Relaxed structures from a DFT study of HF adsorbed on Si-terminated tetragonal MoSi2(112)

They can include metastable forms and reference structures, such as a clean host or a free molecule. Learned potentials proposed many of the starting structures, and made any amorphous part.

A slab (FHMo24Si60), relaxed in rev-vdW-DF2 with the first 48 atoms held:
86
Lattice="12.8556 0 0 -3.222 9.6417 0 0 0 25" pbc="T T F"
Si 3.178 3.18 6
Si 9.606 3.18 6
Si -0.039 6.394 6
Si 6.389 6.394 6
Si 3.172 9.608 6
Si 9.6 9.608 6
Si 5.609 2.397 6.673
Si 12.036 2.397 6.673
Si 2.392 5.611 6.673
Si 8.82 5.611 6.673
Si -0.825 8.825 6.673
Si 5.603 8.825 6.673
Mo 1.581 1.583 7.321
Mo 8.009 1.583 7.321
Mo 4.793 4.797 7.321
Mo 11.22 4.797 7.321
Mo 1.576 8.011 7.321
Mo 8.004 8.011 7.321
Si 3.982 0.769 7.968
Si 10.41 0.769 7.968
Si 0.765 3.983 7.968
Si 7.193 3.983 7.968
Si 3.977 7.197 7.968
Si 10.404 7.197 7.968
Si 3.196 3.199 8.641
Si 9.624 3.199 8.641
Si -0.02 6.413 8.641
Si 6.407 6.413 8.641
Si 3.191 9.627 8.641
Si 9.619 9.627 8.641
Mo 5.597 2.385 9.289
Mo 12.024 2.385 9.289
Mo 2.38 5.599 9.289
Mo 8.808 5.599 9.289
Mo -0.836 8.813 9.289
Mo 5.591 8.813 9.289
Si 1.57 1.571 9.937
Si 7.997 1.571 9.937
Si 4.781 4.785 9.937
Si 11.209 4.785 9.937
Si 1.564 7.999 9.937
Si 7.992 7.999 9.937
Si 4 0.787 10.609
Si 10.428 0.787 10.609
Si 0.784 4.001 10.609
Si 7.212 4.001 10.609
Si 3.995 7.215 10.609
Si 10.423 7.215 10.609
Mo 3.188 3.189 11.265
Mo 9.616 3.189 11.261
Mo -0.027 6.401 11.261
Mo 6.399 6.403 11.262
Mo 3.183 9.617 11.263
Mo 9.611 9.617 11.262
Si 5.609 2.404 11.85
Si 12.034 2.406 11.849
Si 2.39 5.618 11.849
Si 8.819 5.618 11.85
Si 5.603 8.832 11.849
Si -0.824 8.831 11.85
Si 1.595 1.568 12.723
Si 8.021 1.57 12.731
Si 4.805 4.784 12.729
Si 11.231 4.782 12.726
Si 1.59 7.998 12.728
Si 8.015 7.996 12.729
Mo 4.025 0.808 13.168
Mo 10.454 0.809 13.168
Mo 0.807 4.023 13.173
Mo 7.236 4.022 13.167
Mo -2.406 7.236 13.165
Mo 4.02 7.237 13.167
Si 3.222 3.144 13.864
Si 9.651 3.142 13.861
Si 0.006 6.362 13.857
Si 6.435 6.36 13.863
Si 3.217 9.575 13.863
Si 9.649 9.563 13.859
Si -0.569 2.261 14.316
Si 5.831 2.298 14.324
Si 2.627 5.505 14.323
Si 9.061 5.498 14.324
Si -0.587 8.711 14.327
Si 5.828 8.723 14.322
H -0.286 4.274 15.938
F -0.528 4.811 16.684

A slab (FHMo24Si60), relaxed in rev-vdW-DF2 with the first 48 atoms held:
86
Lattice="12.8556 0 0 -3.222 9.6417 0 0 0 25" pbc="T T F"
Si 3.178 3.18 6
Si 9.606 3.18 6
Si -0.039 6.394 6
Si 6.389 6.394 6
Si 3.172 9.608 6
Si 9.6 9.608 6
Si 5.609 2.397 6.673
Si 12.036 2.397 6.673
Si 2.392 5.611 6.673
Si 8.82 5.611 6.673
Si -0.825 8.825 6.673
Si 5.603 8.825 6.673
Mo 1.581 1.583 7.321
Mo 8.009 1.583 7.321
Mo 4.793 4.797 7.321
Mo 11.22 4.797 7.321
Mo 1.576 8.011 7.321
Mo 8.004 8.011 7.321
Si 3.982 0.769 7.968
Si 10.41 0.769 7.968
Si 0.765 3.983 7.968
Si 7.193 3.983 7.968
Si 3.977 7.197 7.968
Si 10.404 7.197 7.968
Si 3.196 3.199 8.641
Si 9.624 3.199 8.641
Si -0.02 6.413 8.641
Si 6.407 6.413 8.641
Si 3.191 9.627 8.641
Si 9.619 9.627 8.641
Mo 5.597 2.385 9.289
Mo 12.024 2.385 9.289
Mo 2.38 5.599 9.289
Mo 8.808 5.599 9.289
Mo -0.836 8.813 9.289
Mo 5.591 8.813 9.289
Si 1.57 1.571 9.937
Si 7.997 1.571 9.937
Si 4.781 4.785 9.937
Si 11.209 4.785 9.937
Si 1.564 7.999 9.937
Si 7.992 7.999 9.937
Si 4 0.787 10.609
Si 10.428 0.787 10.609
Si 0.784 4.001 10.609
Si 7.212 4.001 10.609
Si 3.995 7.215 10.609
Si 10.423 7.215 10.609
Mo 3.189 3.189 11.262
Mo 9.616 3.189 11.263
Mo -0.028 6.403 11.261
Mo 6.399 6.403 11.265
Mo 3.184 9.615 11.261
Mo 9.611 9.617 11.262
Si 12.036 2.404 11.849
Si 2.389 5.62 11.848
Si 8.82 5.618 11.85
Si -0.825 8.832 11.85
Si 5.602 8.832 11.849
Si 5.609 2.403 11.85
Si 1.592 1.568 12.729
Si 8.023 1.57 12.728
Si 4.806 4.782 12.723
Si 11.232 4.784 12.731
Si 1.587 7.996 12.726
Si 8.016 7.998 12.729
Mo 4.027 0.808 13.165
Mo 10.453 0.809 13.167
Mo 0.81 4.023 13.168
Mo 7.236 4.022 13.168
Mo -2.408 7.236 13.167
Mo 4.018 7.237 13.173
Si 3.227 3.136 13.859
Si 9.65 3.148 13.863
Si 0.007 6.357 13.861
Si 6.434 6.358 13.865
Si 3.217 9.576 13.857
Si 9.646 9.574 13.863
Si -0.595 2.295 14.322
Si 5.846 2.283 14.327
Si 2.642 5.476 14.315
Si 9.042 5.512 14.324
Si -0.585 8.713 14.324
Si 5.838 8.72 14.322
H 2.978 7.473 15.944
F 2.763 8.001 16.704

A slab (FHMo24Si60), relaxed in rev-vdW-DF2 with the first 48 atoms held:
86
Lattice="12.8556 0 0 -3.222 9.6417 0 0 0 25" pbc="T T F"
Si 3.178 3.18 6
Si 9.606 3.18 6
Si -0.039 6.394 6
Si 6.389 6.394 6
Si 3.172 9.608 6
Si 9.6 9.608 6
Si 5.609 2.397 6.673
Si 12.036 2.397 6.673
Si 2.392 5.611 6.673
Si 8.82 5.611 6.673
Si -0.825 8.825 6.673
Si 5.603 8.825 6.673
Mo 1.581 1.583 7.321
Mo 8.009 1.583 7.321
Mo 4.793 4.797 7.321
Mo 11.22 4.797 7.321
Mo 1.576 8.011 7.321
Mo 8.004 8.011 7.321
Si 3.982 0.769 7.968
Si 10.41 0.769 7.968
Si 0.765 3.983 7.968
Si 7.193 3.983 7.968
Si 3.977 7.197 7.968
Si 10.404 7.197 7.968
Si 3.196 3.199 8.641
Si 9.624 3.199 8.641
Si -0.02 6.413 8.641
Si 6.407 6.413 8.641
Si 3.191 9.627 8.641
Si 9.619 9.627 8.641
Mo 5.597 2.385 9.289
Mo 12.024 2.385 9.289
Mo 2.38 5.599 9.289
Mo 8.808 5.599 9.289
Mo -0.836 8.813 9.289
Mo 5.591 8.813 9.289
Si 1.57 1.571 9.937
Si 7.997 1.571 9.937
Si 4.781 4.785 9.937
Si 11.209 4.785 9.937
Si 1.564 7.999 9.937
Si 7.992 7.999 9.937
Si 4 0.787 10.609
Si 10.428 0.787 10.609
Si 0.784 4.001 10.609
Si 7.212 4.001 10.609
Si 3.995 7.215 10.609
Si 10.423 7.215 10.609
Mo 3.188 3.189 11.262
Mo 9.617 3.188 11.261
Mo -0.028 6.403 11.263
Mo 6.4 6.404 11.262
Mo 3.183 9.616 11.261
Mo 9.61 9.617 11.265
Si 5.607 2.405 11.85
Si 12.035 2.404 11.849
Si 2.392 5.617 11.849
Si -0.824 8.832 11.85
Si 5.601 8.834 11.849
Si 8.82 5.617 11.85
Si 1.594 1.57 12.73
Si 8.02 1.569 12.726
Si 4.803 4.782 12.729
Si 11.234 4.784 12.728
Si 1.587 7.998 12.731
Si 8.017 7.996 12.723
Mo 4.025 0.808 13.167
Mo 10.45 0.81 13.172
Mo 0.809 4.023 13.167
Mo 7.238 4.022 13.165
Mo -2.409 7.236 13.168
Mo 4.021 7.236 13.168
Si 3.224 3.147 13.863
Si 9.65 3.15 13.856
Si 0.005 6.363 13.862
Si 6.438 6.351 13.859
Si 3.217 9.57 13.861
Si 9.644 9.574 13.864
Si -0.59 2.296 14.322
Si 5.847 2.286 14.324
Si 2.612 5.512 14.323
Si 9.054 5.5 14.327
Si -0.605 8.728 14.324
Si 5.85 8.691 14.316
H 9.383 1.059 15.935
F 9.152 1.594 16.685

A slab (FHMo24Si60), relaxed in rev-vdW-DF2 with the first 48 atoms held:
86
Lattice="12.8556 0 0 -3.222 9.6417 0 0 0 25" pbc="T T F"
Si 3.178 3.18 6
Si 9.606 3.18 6
Si -0.039 6.394 6
Si 6.389 6.394 6
Si 3.172 9.608 6
Si 9.6 9.608 6
Si 5.609 2.397 6.673
Si 12.036 2.397 6.673
Si 2.392 5.611 6.673
Si 8.82 5.611 6.673
Si -0.825 8.825 6.673
Si 5.603 8.825 6.673
Mo 1.581 1.583 7.321
Mo 8.009 1.583 7.321
Mo 4.793 4.797 7.321
Mo 11.22 4.797 7.321
Mo 1.576 8.011 7.321
Mo 8.004 8.011 7.321
Si 3.982 0.769 7.968
Si 10.41 0.769 7.968
Si 0.765 3.983 7.968
Si 7.193 3.983 7.968
Si 3.977 7.197 7.968
Si 10.404 7.197 7.968
Si 3.196 3.199 8.641
Si 9.624 3.199 8.641
Si -0.02 6.413 8.641
Si 6.407 6.413 8.641
Si 3.191 9.627 8.641
Si 9.619 9.627 8.641
Mo 5.597 2.385 9.289
Mo 12.024 2.385 9.289
Mo 2.38 5.599 9.289
Mo 8.808 5.599 9.289
Mo -0.836 8.813 9.289
Mo 5.591 8.813 9.289
Si 1.57 1.571 9.937
Si 7.997 1.571 9.937
Si 4.781 4.785 9.937
Si 11.209 4.785 9.937
Si 1.564 7.999 9.937
Si 7.992 7.999 9.937
Si 4 0.787 10.609
Si 10.428 0.787 10.609
Si 0.784 4.001 10.609
Si 7.212 4.001 10.609
Si 3.995 7.215 10.609
Si 10.423 7.215 10.609
Mo 3.188 3.189 11.261
Mo 9.616 3.189 11.263
Mo -0.028 6.403 11.261
Mo 6.4 6.404 11.266
Mo 3.184 9.616 11.263
Mo 9.61 9.617 11.263
Si 5.608 2.404 11.85
Si 12.037 2.405 11.848
Si 2.39 5.619 11.848
Si 8.82 5.617 11.85
Si -0.824 8.832 11.85
Si 5.6 8.834 11.845
Si 1.593 1.57 12.731
Si 8.021 1.57 12.73
Si 4.803 4.781 12.724
Si 11.232 4.785 12.731
Si 1.586 7.996 12.728
Si 8.019 7.998 12.724
Mo 4.026 0.808 13.167
Mo 10.454 0.81 13.167
Mo 0.81 4.024 13.169
Mo 7.237 4.022 13.168
Mo -2.408 7.237 13.167
Mo 4.018 7.235 13.169
Si 3.228 3.143 13.86
Si 9.65 3.149 13.863
Si 0.006 6.363 13.86
Si 6.431 6.354 13.867
Si 3.218 9.571 13.861
Si 9.645 9.576 13.863
Si -0.597 2.298 14.322
Si 5.844 2.285 14.326
Si 2.626 5.492 14.318
Si 9.042 5.512 14.324
Si -0.601 8.725 14.326
Si 5.85 8.711 14.311
H 3.703 7.137 16.042
F 3.982 7.522 16.865
